Relaxed surfaces of YZrGa3 (Immm)

Miller indices refer to the conventional cell with roughly a = 4.1 Å, b = 4.1 Å, c = 23.8 Å. A slab's termination, or an adsorbate's site, needn't be the most stable one. Unless it was free, the lattice is the bulk crystal's, which may come from another functional.

A (001) slab (6 Ga, 2 Y and 2 Zr atoms), relaxed in r2SCAN:
10
Lattice="4.0393 0 0 0 4.1639 0 0 0 24.8016" pbc="T T F"
Y 0 2.082 7.736
Ga 2.02 0 8.315
Ga 0 0 10.055
Zr 2.02 2.082 10.468
Ga 2.02 0 12.401
Ga 0 2.082 12.401
Zr 2.02 2.082 14.334
Ga 0 0 14.747
Ga 2.02 0 16.487
Y 0 2.082 17.066
